Relaxed point defects in HgCdO2 (C2/m)

Each is one defect in a periodic cell, named by the atoms that it adds and removes. Nearby atoms may have rearranged, and its site needn't be the most stable one. Unless it was free, the lattice is the bulk crystal's, which may come from another functional.

One Hg vacancy (Cd16Hg15O32, charge -2), relaxed in r2SCAN:
63
Lattice="-4.7361 6.9451 -6.3433 -4.7361 -6.9451 -6.3433 -7.326 6.9451 5.8671" pbc="T T T"
O -8.987 0.001 -10.745
Cd -10.066 1.639 -9.753
Cd -7.184 -0.001 -9.508
O -11.15 3.402 -8.545
O -8.178 -1.798 -8.347
O -8.177 1.798 -8.346
Hg -13.846 5.248 -6.672
Hg -10.766 0.001 -6.581
Hg -10.767 3.399 -6.581
Hg -7.687 5.25 -6.493
Hg -7.733 -1.776 -6.415
Hg -7.733 1.777 -6.415
Hg -4.736 -3.516 -6.343
O -13.371 5.214 -4.738
O -13.372 8.676 -4.735
O -10.286 0.001 -4.649
O -10.383 3.401 -4.617
O -10.368 6.945 -4.633
O -7.306 -1.731 -4.466
O -7.306 1.732 -4.466
O -7.355 5.197 -4.529
O -7.356 8.695 -4.527
O -4.307 -3.46 -4.402
O -4.291 0.002 -4.396
O -4.304 3.462 -4.404
Cd -11.437 5.187 -3.549
Cd -11.436 8.702 -3.549
Cd -8.398 0.002 -3.383
Cd -11.468 1.637 -3.407
Cd -8.399 3.474 -3.41
Cd -5.329 5.308 -3.411
Cd -8.399 6.946 -3.435
Cd -5.361 -1.756 -3.272
Cd -5.359 1.759 -3.272
Cd -2.368 -3.472 -3.171
Cd -2.367 3.473 -3.172
O -12.492 3.484 -2.417
O -9.492 5.214 -2.353
O -12.506 6.944 -2.424
O -9.492 8.678 -2.353
O -12.49 10.406 -2.419
O -9.442 -1.748 -2.292
O -9.443 1.75 -2.29
O -6.429 0.002 -2.187
O -6.413 3.547 -2.204
O -6.512 6.946 -2.169
O -3.427 -1.73 -2.083
O -3.426 1.733 -2.082
Hg -12.061 6.946 -0.477
Hg -12.06 10.462 -0.478
Hg -9.064 5.169 -0.404
Hg -9.064 8.722 -0.404
Hg -9.11 1.697 -0.326
Hg -6.03 0.001 -0.239
Hg -6.029 3.548 -0.24
Hg -2.952 1.699 -0.148
O -8.62 5.148 1.528
O -8.619 8.743 1.528
O -5.647 3.544 1.724
Cd -9.614 6.946 2.69
Cd -3.663 3.473 2.934
Cd -6.731 5.307 2.933
O -7.811 6.945 3.927

One Hg vacancy (Cd16Hg15O32, charge -1, atomic moments summing to 0.9 μB), relaxed in r2SCAN:
63
Lattice="-4.7361 6.9451 -6.3433 -4.7361 -6.9451 -6.3433 -7.326 6.9451 5.8671" pbc="T T T"
O -9.033 0.004 -10.705
Cd -10.089 1.663 -9.711
Cd -7.175 0 -9.5
O -11.141 3.401 -8.545
O -8.175 -1.795 -8.354
O -8.175 1.795 -8.353
Hg -13.835 5.243 -6.677
Hg -10.767 3.403 -6.581
Hg -7.699 5.243 -6.488
Hg -7.735 -1.77 -6.418
Hg -7.735 1.773 -6.417
Hg -4.737 -3.529 -6.343
Hg -4.735 0.001 -6.343
O -13.385 5.219 -4.737
O -13.383 8.674 -4.734
O -10.3 -0.001 -4.648
O -10.393 3.404 -4.619
O -10.383 6.947 -4.63
O -7.309 -1.735 -4.47
O -7.307 1.736 -4.47
O -7.357 5.2 -4.527
O -7.354 8.692 -4.524
O -4.326 -3.492 -4.397
O -4.294 0 -4.397
O -4.323 3.491 -4.399
Cd -11.441 5.193 -3.544
Cd -11.44 8.699 -3.544
Cd -8.39 0.002 -3.383
Cd -11.445 1.663 -3.446
Cd -8.399 3.473 -3.41
Cd -5.353 5.282 -3.372
Cd -8.408 6.945 -3.437
Cd -5.357 -1.752 -3.276
Cd -5.356 1.753 -3.276
Cd -2.367 -3.472 -3.172
Cd -2.367 3.473 -3.172
O -12.474 3.455 -2.421
O -12.502 6.946 -2.423
O -12.47 10.439 -2.422
O -9.443 -1.745 -2.296
O -9.441 1.747 -2.293
O -9.49 5.211 -2.35
O -9.488 8.681 -2.35
O -6.414 0 -2.19
O -6.404 3.542 -2.201
O -6.498 6.947 -2.172
O -3.414 -1.728 -2.085
O -3.412 1.727 -2.083
Hg -12.06 10.476 -0.477
Hg -9.062 5.174 -0.402
Hg -9.062 8.716 -0.401
Hg -9.098 1.704 -0.331
Hg -6.03 0.001 -0.238
Hg -6.03 3.544 -0.239
Hg -6.031 6.946 -0.238
Hg -2.962 1.703 -0.142
O -8.622 5.151 1.533
O -8.621 8.741 1.534
O -5.657 3.546 1.725
Cd -9.621 6.946 2.682
Cd -3.663 3.473 2.933
Cd -6.708 5.283 2.891
O -7.764 6.941 3.888

One interstitial O atom (Cd16Hg16O33, charge -1, atomic moments summing to 0.9 μB), relaxed in r2SCAN:
65
Lattice="-4.7361 6.9451 -6.3433 -4.7361 -6.9451 -6.3433 -7.326 6.9451 5.8671" pbc="T T T"
O -9.02 -0.021 -10.79
Cd -10.097 1.749 -9.689
Cd -7.146 3.47 -9.405
O -11.195 3.481 -8.519
O -8.146 -1.731 -8.412
O -8.16 1.714 -8.396
Hg -13.801 5.206 -6.745
Hg -10.641 0.232 -6.625
Hg -10.76 3.484 -6.57
Hg -10.762 6.925 -6.576
Hg -7.767 -1.733 -6.453
Hg -7.766 1.733 -6.438
Hg -4.741 -3.464 -6.334
Hg -4.74 -0.007 -6.338
Hg -7.807 5.208 -6.343
O -13.343 5.211 -4.796
O -13.369 8.69 -4.695
O -10.259 0.193 -4.644
O -10.315 3.502 -4.623
O -10.311 6.906 -4.63
O -7.354 -1.737 -4.507
O -7.354 1.75 -4.496
O -4.289 3.501 -4.455
O -7.339 8.659 -4.496
O -4.343 -3.47 -4.381
O -4.347 0.003 -4.383
O -7.325 5.204 -4.415
Cd -14.426 3.494 -3.664
Cd -14.421 6.934 -3.662
Cd -11.405 1.764 -3.509
Cd -11.391 5.205 -3.524
Cd -11.398 8.646 -3.516
Cd -8.414 0.01 -3.372
Cd -5.367 1.725 -3.362
Cd -8.399 10.399 -3.371
Cd -5.404 -1.734 -3.279
Cd -8.384 3.475 -3.321
Cd -5.368 5.214 -3.255
Cd -8.381 6.939 -3.325
Cd -2.415 0.022 -3.052
O -12.418 10.455 -2.494
O -12.483 3.486 -2.417
O -12.476 6.928 -2.421
O -9.524 -1.745 -2.349
O -9.474 5.208 -2.255
O -6.466 -0.003 -2.179
O -9.468 1.762 -2.238
O -6.353 3.374 -2.243
O -6.364 7.042 -2.238
O -9.466 8.653 -2.242
O -3.437 1.775 -2.047
O -3.542 -1.731 -1.929
Hg -12.007 10.47 -0.547
Hg -9.043 1.769 -0.294
Hg -5.875 3.218 -0.296
Hg -9.186 5.216 -0.258
Hg -9.046 8.652 -0.296
Hg -3.02 1.74 -0.093
O -6.775 5.149 0.146
O -8.64 8.682 1.648
O -5.491 3.252 1.681
O -8.951 5.228 1.741
Cd -6.709 5.201 2.495
O -7.689 6.902 3.862
Hg -7.272 6.897 5.806

One interstitial Hg atom (Cd16Hg17O32, charge +2), loosely relaxed in r2SCAN:
65
Lattice="-4.7361 6.9451 -6.3433 -4.7361 -6.9451 -6.3433 -7.326 6.9451 5.8671" pbc="T T T"
O -9.049 0.087 -10.795
Cd -10.145 1.77 -9.651
Cd -7.214 -0.092 -9.481
Cd -7.216 3.489 -9.453
O -11.186 3.476 -8.522
O -8.296 -1.809 -8.373
O -8.155 1.701 -8.44
Hg -13.802 5.216 -6.708
Hg -10.754 0.043 -6.64
Hg -10.775 3.499 -6.583
Hg -7.689 -1.691 -6.458
Hg -7.755 1.733 -6.486
Hg -7.8 5.258 -6.483
Hg -10.858 7 -6.475
Hg -4.79 -3.482 -6.328
Hg -4.878 -0.192 -6.153
O -13.587 8.622 -4.863
O -10.34 0.071 -4.691
O -13.42 5.223 -4.747
O -10.37 3.513 -4.643
O -7.252 -1.663 -4.513
O -7.337 1.758 -4.548
O -4.28 3.516 -4.51
O -7.417 5.275 -4.55
O -10.494 7.018 -4.493
O -7.372 8.72 -4.525
O -4.364 -3.427 -4.383
O -4.313 -0.011 -4.278
Cd -11.452 1.757 -3.588
Cd -8.374 0.026 -3.452
Cd -8.436 3.522 -3.472
Cd -11.476 5.124 -3.515
Cd -5.401 5.283 -3.53
Cd -8.338 -3.409 -3.432
Cd -8.392 6.974 -3.424
Cd -5.391 1.74 -3.345
Cd -5.412 -1.707 -3.175
Cd -2.369 -0.009 -3.158
Cd -2.41 3.464 -3.165
Cd -11.351 8.231 -2.779
O -12.368 10.293 -2.566
O -6.417 3.541 -2.485
O -9.509 1.751 -2.449
O -12.533 3.416 -2.41
O -9.447 -1.725 -2.331
O -9.514 5.286 -2.296
O -9.336 8.766 -2.276
O -12.721 6.658 -2.228
O -6.425 6.947 -2.247
O -3.428 -1.713 -2.082
O -6.49 0.05 -2.09
O -3.487 1.759 -2.069
Hg -5.572 3.838 -0.72
Hg -12 10.423 -0.584
Hg -9.297 1.663 -0.501
Hg -9.047 5.202 -0.363
Hg -8.972 8.71 -0.314
Hg -3.051 1.753 -0.128
Hg -0.043 0.034 -0.039
Hg -7.103 2.764 1.325
O -5.332 3.844 1.358
O -8.563 5.055 1.58
O -8.666 8.657 1.634
Cd -6.62 5.352 2.826
O -7.78 6.941 3.89

One interstitial Hg atom (Cd16Hg17O32, charge +1, atomic moments summing to 0.8 μB), loosely relaxed in r2SCAN:
65
Lattice="-4.7361 6.9451 -6.3433 -4.7361 -6.9451 -6.3433 -7.326 6.9451 5.8671" pbc="T T T"
O -9.083 0.056 -10.789
Cd -10.146 1.761 -9.648
Cd -7.226 -0.099 -9.479
Cd -7.197 3.463 -9.459
O -11.182 3.48 -8.526
O -8.29 -1.814 -8.376
O -8.189 1.696 -8.424
Hg -13.793 5.215 -6.699
Hg -10.761 0.049 -6.635
Hg -10.776 3.503 -6.583
Hg -7.667 -1.671 -6.461
Hg -7.779 1.738 -6.472
Hg -7.803 5.247 -6.481
Hg -10.85 7.005 -6.486
Hg -4.792 -3.484 -6.324
Hg -4.859 -0.169 -6.162
O -13.651 8.57 -4.829
O -10.332 0.088 -4.687
O -13.419 5.199 -4.736
O -10.371 3.515 -4.641
O -7.218 -1.627 -4.516
O -7.339 1.771 -4.537
O -4.291 3.506 -4.5
O -7.428 5.275 -4.545
O -10.484 6.996 -4.5
O -7.356 8.717 -4.525
O -4.359 -3.431 -4.381
O -4.296 0 -4.282
Cd -11.451 1.756 -3.582
Cd -11.48 5.128 -3.509
Cd -5.417 5.264 -3.506
Cd -8.327 -3.388 -3.444
Cd -8.374 0.04 -3.443
Cd -8.442 3.525 -3.447
Cd -8.405 6.983 -3.426
Cd -5.395 1.74 -3.337
Cd -5.392 -1.704 -3.182
Cd -2.414 3.451 -3.17
Cd -11.37 8.259 -2.844
O -12.375 10.307 -2.571
O -6.432 3.528 -2.463
O -9.515 1.76 -2.436
O -12.54 3.412 -2.406
O -9.436 -1.705 -2.321
O -9.527 5.298 -2.294
O -9.346 8.785 -2.293
O -12.717 6.678 -2.236
O -6.444 6.943 -2.24
O -3.414 -1.734 -2.086
O -6.477 0.043 -2.107
O -3.476 1.74 -2.072
Hg -5.516 3.847 -0.714
Hg -12.021 10.423 -0.58
Hg -9.343 1.632 -0.473
Hg -9.05 5.208 -0.36
Hg -8.978 8.715 -0.331
Hg -3.041 1.745 -0.128
Hg -0.06 0.008 -0.038
Hg -7.112 2.777 1.252
O -5.261 3.895 1.373
O -8.565 5.072 1.584
O -8.661 8.654 1.621
Cd -9.681 6.925 2.702
Cd -6.602 5.332 2.805
O -7.766 6.927 3.882

O in place of one Hg atom (Cd16Hg15O33, charge -1, atomic moments summing to 0.9 μB), loosely relaxed in r2SCAN:
64
Lattice="-4.7361 6.9451 -6.3433 -4.7361 -6.9451 -6.3433 -7.326 6.9451 5.8671" pbc="T T T"
O -9.061 -0.004 -10.806
Cd -10.159 1.781 -9.649
Cd -7.071 -0.001 -9.443
O -11.214 3.485 -8.507
O -8.205 -1.715 -8.426
O -8.205 1.712 -8.425
Hg -13.841 5.239 -6.709
Hg -10.74 -0.002 -6.629
Hg -7.766 -1.743 -6.478
Hg -7.766 1.741 -6.477
Hg -10.819 3.444 -6.548
Hg -7.676 5.233 -6.504
Hg -4.764 -3.524 -6.344
Hg -4.763 3.52 -6.344
O -15.988 6.937 -6.266
O -10.333 -0.001 -4.685
O -13.414 5.248 -4.749
O -10.385 6.943 -4.654
O -13.414 8.639 -4.747
O -10.417 3.403 -4.598
O -7.317 -1.744 -4.537
O -7.318 1.74 -4.535
O -7.339 5.197 -4.536
O -7.336 8.688 -4.536
O -4.339 -3.492 -4.395
O -4.293 -0.002 -4.37
O -4.339 3.487 -4.396
Cd -11.436 5.187 -3.547
Cd -8.401 6.943 -3.461
Cd -11.435 8.698 -3.547
Cd -8.417 -0.002 -3.432
Cd -11.487 1.637 -3.402
Cd -8.427 3.457 -3.438
Cd -5.38 -1.74 -3.279
Cd -5.38 1.736 -3.28
Cd -5.424 5.159 -3.306
O -12.518 3.5 -2.416
O -9.465 5.222 -2.365
O -12.451 6.943 -2.399
O -9.464 8.666 -2.365
O -12.516 10.386 -2.417
O -9.446 -1.745 -2.331
O -9.447 1.741 -2.329
O -6.407 6.944 -2.253
O -6.457 -0.002 -2.211
O -6.478 3.456 -2.164
O -3.432 -1.761 -2.089
O -3.432 1.759 -2.088
Hg -12.031 6.943 -0.45
Hg -9.106 1.701 -0.364
Hg -9.058 5.174 -0.412
Hg -9.057 8.712 -0.413
Hg -6.055 -0.002 -0.26
Hg -2.94 1.709 -0.161
Hg -6.082 3.496 -0.205
O -8.635 5.154 1.525
O -8.634 8.735 1.525
O -5.68 3.538 1.745
Cd -9.698 3.468 2.668
Cd -9.633 6.945 2.688
Cd -9.699 10.42 2.667
Cd -3.69 3.484 2.904
Cd -6.751 5.305 2.942
O -7.839 6.944 3.94

O in place of one Hg atom (Cd16Hg15O33, charge +1, atomic moments summing to 0.9 μB), loosely relaxed in r2SCAN:
64
Lattice="-4.7361 6.9451 -6.3433 -4.7361 -6.9451 -6.3433 -7.326 6.9451 5.8671" pbc="T T T"
Cd -13.137 3.482 -9.723
Cd -10.172 1.819 -9.597
Cd -7.095 -3.476 -9.494
Cd -7.097 3.471 -9.492
O -8.188 -1.676 -8.473
O -8.189 1.669 -8.472
O -11.191 3.532 -8.491
Hg -13.801 5.234 -6.707
Hg -10.717 -0.003 -6.613
Hg -10.76 6.944 -6.564
Hg -7.766 -1.72 -6.504
Hg -7.767 1.713 -6.503
Hg -10.764 3.527 -6.549
Hg -7.719 5.201 -6.403
Hg -4.733 -3.51 -6.329
Hg -4.711 -0.002 -6.299
Hg -4.732 3.509 -6.329
O -5.376 6.917 -5.762
O -13.409 5.237 -4.746
O -13.409 8.65 -4.743
O -7.326 -1.749 -4.56
O -10.394 -0.001 -4.64
O -7.326 1.743 -4.559
O -10.342 3.509 -4.606
O -10.351 6.945 -4.608
O -4.32 -3.521 -4.374
O -4.319 -0.004 -4.35
O -4.318 3.512 -4.375
O -7.358 5.189 -4.438
O -7.354 8.693 -4.44
Cd -14.332 6.943 -3.574
Cd -11.367 1.773 -3.526
Cd -11.391 5.215 -3.495
Cd -11.391 8.675 -3.494
Cd -8.377 -0.002 -3.44
Cd -8.4 3.458 -3.377
Cd -8.399 6.942 -3.36
Cd -5.377 -1.731 -3.273
Cd -5.376 1.725 -3.274
Cd -5.435 5.12 -3.257
Cd -2.401 -0.002 -3.103
O -12.464 3.471 -2.413
O -12.423 6.946 -2.383
O -12.463 10.421 -2.413
O -9.438 -1.721 -2.321
O -9.436 1.718 -2.319
O -6.316 6.942 -2.253
O -6.44 -0.002 -2.174
O -9.437 5.208 -2.22
O -9.435 8.679 -2.223
O -6.452 3.408 -2.148
O -3.399 -1.745 -2.017
O -3.397 1.739 -2.018
O -11.767 0.022 -0.843
Hg -9.064 1.71 -0.361
Hg -9.02 5.235 -0.271
Hg -9.02 8.653 -0.274
Hg -6.025 3.415 -0.205
Hg -2.976 1.735 -0.061
O -5.606 3.435 1.737
O -8.617 5.259 1.692
O -8.616 8.628 1.689
Cd -6.632 5.173 2.817
O -7.568 6.951 4.193

O in place of one Cd atom (Cd15Hg16O33, charge -2), loosely relaxed in r2SCAN:
64
Lattice="-4.7361 6.9451 -6.3433 -4.7361 -6.9451 -6.3433 -7.326 6.9451 5.8671" pbc="T T T"
O -8.881 -0.262 -10.856
Cd -7.17 0.029 -9.508
Cd -7.13 3.465 -9.494
O -8.139 -1.773 -8.421
O -8.097 1.764 -8.366
O -11.843 2.77 -8.253
O -11.179 4.104 -8.139
Hg -13.743 5.157 -6.751
Hg -7.707 -1.785 -6.482
Hg -7.681 5.232 -6.507
Hg -7.689 1.722 -6.442
Hg -10.502 3.747 -6.302
O -13.298 5.208 -4.804
O -10.377 6.869 -4.689
O -7.43 8.578 -4.675
O -13.381 8.683 -4.733
O -4.089 -3.164 -4.551
O -10.266 0.028 -4.636
O -7.312 5.139 -4.553
O -7.301 -1.822 -4.527
O -4.24 0.067 -4.493
O -7.314 1.685 -4.481
O -10.233 3.385 -4.398
O -4.295 3.481 -4.445
Cd -14.397 3.484 -3.759
Cd -11.455 8.635 -3.585
Cd -11.395 1.679 -3.509
Cd -11.423 5.174 -3.487
Cd -8.364 6.918 -3.458
Cd -5.289 -1.7 -3.424
Cd -8.348 -0.068 -3.41
Cd -5.328 1.736 -3.375
Cd -8.307 3.44 -3.307
Cd -5.363 5.253 -3.314
O -12.529 3.385 -2.455
O -12.524 6.889 -2.476
O -12.456 10.426 -2.464
O -9.438 -1.814 -2.36
O -9.605 8.518 -2.369
O -6.366 0.011 -2.265
O -9.432 1.641 -2.272
O -9.495 5.165 -2.3
O -3.375 1.742 -2.228
O -6.358 3.406 -2.232
O -3.386 -1.651 -2.107
O -6.703 6.491 -2.035
Hg -12.014 6.959 -0.558
Hg -12.034 3.483 -0.524
Hg -9.001 8.656 -0.462
Hg -12.021 10.428 -0.523
Hg -12.029 13.845 -0.51
Hg -9.023 5.205 -0.363
Hg -6.016 -0.018 -0.304
Hg -9.052 1.684 -0.327
Hg -3.05 1.677 -0.263
Hg -6.021 3.458 -0.282
Hg -6.048 6.89 -0.227
O -8.526 8.707 1.488
O -8.557 5.203 1.579
O -5.665 3.464 1.672
Cd -9.627 6.967 2.579
Cd -3.708 3.33 2.776
Cd -6.646 5.222 2.797
O -7.757 6.945 3.889

O in place of one Cd atom (Cd15Hg16O33, charge -4), loosely relaxed in r2SCAN:
64
Lattice="-4.7361 6.9451 -6.3433 -4.7361 -6.9451 -6.3433 -7.326 6.9451 5.8671" pbc="T T T"
O -8.702 -1.102 -11.065
Cd -7.349 0.14 -9.75
Cd -13.093 3.468 -9.728
O -11.282 3.749 -8.455
O -8.187 -1.651 -8.396
O -8.101 1.793 -8.438
Hg -13.783 5.223 -6.67
Hg -10.8 3.549 -6.554
Hg -7.714 -1.687 -6.472
Hg -7.689 1.76 -6.507
Hg -7.744 5.175 -6.453
Hg -10.843 6.937 -6.477
Hg -4.748 -3.981 -6.337
Hg -4.74 6.731 -6.347
Hg -4.761 -0.028 -6.214
Hg -4.772 3.437 -6.223
O -3.934 -2.449 -4.914
O -13.29 5.262 -4.731
O -13.171 8.715 -4.737
O -10.404 0.057 -4.574
O -10.395 3.479 -4.593
O -7.352 -1.692 -4.511
O -7.384 1.742 -4.517
O -7.355 5.162 -4.491
O -10.364 6.948 -4.54
O -7.42 8.681 -4.476
O -4.381 0.177 -4.261
O -4.378 3.235 -4.277
Cd -11.48 1.807 -3.451
Cd -2.598 -3.516 -3.43
Cd -5.356 -1.753 -3.351
Cd -8.44 0.002 -3.399
Cd -8.452 3.48 -3.386
Cd -11.482 5.244 -3.386
Cd -8.364 6.957 -3.368
Cd -11.455 8.703 -3.363
Cd -2.426 -0.004 -3.164
Cd -2.431 3.543 -3.174
Cd -5.425 5.143 -3.222
Cd -5.503 1.713 -3.123
O -12.64 3.563 -2.38
O -9.501 -1.739 -2.283
O -9.462 1.742 -2.316
O -9.504 5.226 -2.283
O -12.551 6.961 -2.298
O -9.473 8.694 -2.261
O -12.543 10.478 -2.309
O -6.533 -0.021 -2.09
O -6.541 3.457 -2.074
O -6.545 6.723 -2.094
O -3.451 -1.753 -2.043
O -3.467 1.764 -2.015
Hg -8.965 1.745 -0.351
Hg -9.17 5.212 -0.292
Hg -9.067 8.696 -0.317
Hg -6.088 6.906 -0.185
Hg -3.076 1.746 -0.066
Hg -6.126 3.49 -0.113
O -11.089 1.608 0.77
O -8.565 5.246 1.636
O -8.658 8.717 1.621
O -5.636 3.517 1.816
Cd -6.743 5.248 2.925
O -7.856 7.069 3.93

O in place of one Cd atom (Cd15Hg16O33, charge -1, atomic moments summing to 0.9 μB), loosely relaxed in r2SCAN:
64
Lattice="-4.7361 6.9451 -6.3433 -4.7361 -6.9451 -6.3433 -7.326 6.9451 5.8671" pbc="T T T"
O -8.905 -0.239 -10.837
Cd -7.198 0.064 -9.487
Cd -7.138 3.466 -9.481
O -11.559 2.441 -8.542
O -8.151 -1.756 -8.4
O -10.814 3.574 -8.369
O -8.132 1.785 -8.329
Hg -13.748 5.163 -6.721
Hg -10.748 6.89 -6.617
Hg -7.712 -1.771 -6.465
Hg -7.693 5.243 -6.497
Hg -7.689 1.717 -6.412
Hg -10.431 3.555 -6.37
O -13.336 5.241 -4.776
O -10.387 6.902 -4.66
O -7.469 8.611 -4.682
O -13.39 8.697 -4.725
O -10.282 0.032 -4.608
O -4.104 -3.181 -4.548
O -7.299 -1.809 -4.503
O -4.223 0.121 -4.506
O -7.333 5.145 -4.544
O -7.332 1.687 -4.448
O -10.3 3.452 -4.43
O -4.321 3.487 -4.424
Cd -14.422 3.5 -3.74
Cd -11.452 8.67 -3.571
Cd -5.257 -1.642 -3.493
Cd -11.407 1.697 -3.488
Cd -11.455 5.21 -3.482
Cd -8.372 6.93 -3.465
Cd -8.363 -0.052 -3.385
Cd -5.352 1.736 -3.341
Cd -8.342 3.458 -3.309
Cd -5.376 5.265 -3.303
O -12.536 3.405 -2.46
O -12.526 6.943 -2.479
O -9.518 8.65 -2.37
O -12.461 10.443 -2.446
O -9.378 -1.863 -2.343
O -9.442 1.668 -2.27
O -9.508 5.201 -2.298
O -6.369 -0.093 -2.236
O -3.38 1.736 -2.237
O -6.382 3.42 -2.23
O -3.422 -1.66 -2.092
O -6.668 6.595 -2.049
Hg -12.027 6.997 -0.562
Hg -12.051 3.473 -0.523
Hg -12.045 10.446 -0.5
Hg -9.047 5.21 -0.353
Hg -9.034 8.674 -0.433
Hg -9.071 1.71 -0.318
Hg -3.058 1.69 -0.276
Hg -6.058 3.471 -0.28
Hg -6.044 6.88 -0.204
O -8.536 8.72 1.494
O -8.576 5.213 1.587
O -5.71 3.492 1.673
Cd -9.625 6.964 2.604
Cd -3.733 3.375 2.71
Cd -6.657 5.233 2.829
O -7.759 6.954 3.904
Hg -7.317 6.932 5.856

O in place of one Cd atom (Cd15Hg16O33, charge -3, atomic moments summing to 0.9 μB), loosely relaxed in r2SCAN:
64
Lattice="-4.7361 6.9451 -6.3433 -4.7361 -6.9451 -6.3433 -7.326 6.9451 5.8671" pbc="T T T"
O -8.695 -0.862 -10.986
Cd -13.107 3.465 -9.731
Cd -7.225 0.079 -9.577
O -8.188 -1.721 -8.369
O -8.111 1.757 -8.374
O -11.299 3.689 -8.445
Hg -13.803 5.223 -6.661
Hg -10.796 3.521 -6.549
Hg -10.822 6.939 -6.505
Hg -4.792 -3.813 -6.382
Hg -7.736 -1.722 -6.439
Hg -7.711 1.747 -6.444
Hg -7.757 5.179 -6.444
Hg -4.77 -0.031 -6.271
Hg -4.784 3.46 -6.281
Hg -4.73 6.813 -6.333
O -3.927 -5.141 -5.023
O -3.952 -2.558 -4.812
O -13.302 5.228 -4.728
O -13.235 8.687 -4.711
O -10.375 0.066 -4.578
O -10.362 3.477 -4.596
O -10.363 6.955 -4.565
O -7.354 -1.693 -4.486
O -7.383 1.735 -4.466
O -7.354 5.166 -4.492
O -7.451 8.689 -4.52
O -4.361 0.088 -4.323
O -4.385 3.314 -4.335
Cd -11.464 1.793 -3.491
Cd -8.441 0.005 -3.359
Cd -8.437 3.479 -3.355
Cd -11.448 5.234 -3.446
Cd -8.358 6.966 -3.385
Cd -11.435 8.712 -3.421
Cd -2.533 -3.533 -3.3
Cd -5.396 -1.764 -3.28
Cd -2.408 -0.013 -3.162
Cd -5.461 1.704 -3.196
Cd -2.433 3.515 -3.2
Cd -5.413 5.168 -3.235
O -12.616 3.542 -2.448
O -12.542 6.951 -2.351
O -12.545 10.478 -2.363
O -9.513 -1.737 -2.272
O -9.495 1.745 -2.271
O -9.507 5.225 -2.275
O -9.485 8.688 -2.278
O -6.499 -0.019 -2.115
O -3.464 1.741 -2.066
O -6.503 3.426 -2.106
O -6.592 6.661 -2.067
O -3.451 -1.748 -2.04
Hg -9.014 1.735 -0.314
Hg -9.101 5.218 -0.31
Hg -9.069 8.687 -0.338
Hg -6.096 3.484 -0.153
Hg -6.074 6.908 -0.185
Hg -3.105 1.736 -0.107
O -8.586 5.229 1.629
O -8.66 8.693 1.602
O -5.638 3.532 1.785
Cd -6.729 5.262 2.896
O -7.834 7.062 3.938

O in place of one Cd atom (Cd15Hg16O33, charge +1, atomic moments summing to 1 μB), loosely relaxed in r2SCAN:
64
Lattice="-4.7361 6.9451 -6.3433 -4.7361 -6.9451 -6.3433 -7.326 6.9451 5.8671" pbc="T T T"
O -8.983 -0.193 -10.767
Cd -7.166 -0.001 -9.482
Cd -7.164 3.438 -9.48
O -10.526 1.763 -8.981
O -11.189 2.99 -8.526
O -8.195 -1.769 -8.374
O -7.948 1.717 -8.273
Hg -13.798 5.168 -6.674
Hg -10.674 3.336 -6.559
Hg -10.794 6.854 -6.604
Hg -10.692 0.186 -6.548
Hg -7.758 -1.778 -6.432
Hg -7.752 5.226 -6.427
Hg -4.737 -3.474 -6.339
Hg -7.588 1.722 -6.349
Hg -4.747 6.92 -6.323
O -13.403 5.201 -4.726
O -13.443 8.662 -4.738
O -10.314 -0.049 -4.616
O -10.316 3.492 -4.615
O -10.452 6.909 -4.649
O -7.583 8.677 -4.617
O -7.358 -1.79 -4.472
O -7.352 5.249 -4.466
O -4.219 -3.295 -4.448
O -4.28 0.039 -4.434
O -7.353 1.729 -4.375
O -4.274 3.393 -4.44
Cd -14.41 3.456 -3.666
Cd -11.491 8.667 -3.557
Cd -11.405 1.72 -3.488
Cd -11.441 5.183 -3.501
Cd -8.488 6.981 -3.507
Cd -5.328 -1.738 -3.403
Cd -8.388 -0.038 -3.354
Cd -8.389 3.496 -3.351
Cd -5.322 5.162 -3.405
Cd -5.373 1.717 -3.293
O -12.483 3.43 -2.43
O -12.487 6.905 -2.444
O -12.489 10.429 -2.448
O -9.412 -1.811 -2.297
O -9.437 1.729 -2.299
O -9.406 5.272 -2.294
O -9.518 8.678 -2.322
O -6.399 -0.133 -2.221
O -3.408 1.72 -2.174
O -6.397 3.573 -2.222
O -6.515 7.554 -2.147
O -3.459 -1.741 -2.025
Hg -12.032 6.94 -0.51
Hg -12.031 10.388 -0.516
Hg -9.08 8.67 -0.377
Hg -9.096 1.724 -0.336
Hg -6.057 3.542 -0.261
Hg -9.06 5.23 -0.327
Hg -3.145 1.726 -0.208
O -8.667 5.19 1.621
O -8.582 8.661 1.552
O -5.72 3.484 1.695
Cd -9.678 6.926 2.684
Cd -3.756 3.426 2.839
Cd -6.707 5.211 2.842
O -7.749 6.96 3.927
